Relaxed crystal structures

Rb2Pd3S4 (Fmmm), relaxed in r2SCAN:
{"group": "Fmmm", "cell": {"a": 6.273, "b": 10.594, "c": 13.539}, "sites": [["Rb", "8i", 0, 0, 0.3411], ["Pd", "4a", 0, 0, 0], ["Pd", "8e", 0.25, 0.25, 0], ["S", "16m", 0, 0.1681, 0.1135]]}

Li2Zn3S4 (P-4m2), relaxed in r2SCAN:
{"group": "P-4m2", "cell": {"a": 3.849, "c": 10.975}, "sites": [["Li", "1c", 0.5, 0.5, 0.5], ["Li", "1d", 0, 0, 0.5], ["Zn", "1a", 0, 0, 0], ["Zn", "2f", 0.5, 0.5, 0.2416], ["S", "2g", 0, 0.5, 0.1212], ["S", "2g", 0, 0.5, 0.6312]]}

Li2Mg3S4 (R-3m), relaxed in r2SCAN:
{"group": "R-3m", "cell": {"a": 3.757, "c": 36.898}, "sites": [["Li", "6c", 0, 0, 0.1886], ["Mg", "3a", 0, 0, 0], ["Mg", "6c", 0, 0, 0.414], ["S", "6c", 0, 0, 0.2931], ["S", "6c", 0, 0, 0.1208]]}

Li2Be3S4 (P-4m2), relaxed in r2SCAN:
{"group": "P-4m2", "cell": {"a": 3.462, "c": 10.576}, "sites": [["Li", "2g", 0, 0.5, 0.4167], ["Be", "1a", 0, 0, 0], ["Be", "2f", 0.5, 0.5, 0.2287], ["S", "2g", 0, 0.5, 0.1144], ["S", "2g", 0, 0.5, 0.6506]]}

Na2Be3S4 (P-4m2), relaxed in r2SCAN:
{"group": "P-4m2", "cell": {"a": 3.591, "c": 11.028}, "sites": [["Na", "2g", 0, 0.5, 0.4093], ["Be", "1a", 0, 0, 0], ["Be", "2f", 0.5, 0.5, 0.2122], ["S", "2g", 0, 0.5, 0.1063], ["S", "2g", 0, 0.5, 0.675]]}

Cu2Mg3S4 (R-3m), relaxed in r2SCAN:
{"group": "R-3m", "cell": {"a": 3.726, "c": 36.894}, "sites": [["Cu", "6c", 0, 0, 0.1851], ["Mg", "3a", 0, 0, 0], ["Mg", "6c", 0, 0, 0.4142], ["S", "6c", 0, 0, 0.2928], ["S", "6c", 0, 0, 0.1209]]}

Rb2Pt3S4 (Fmmm), relaxed in r2SCAN:
{"group": "Fmmm", "cell": {"a": 6.411, "b": 10.909, "c": 13.077}, "sites": [["Rb", "8i", 0, 0, 0.3475], ["Pt", "4a", 0, 0, 0], ["Pt", "8e", 0.25, 0.25, 0], ["S", "16m", 0, 0.1677, 0.1134]]}
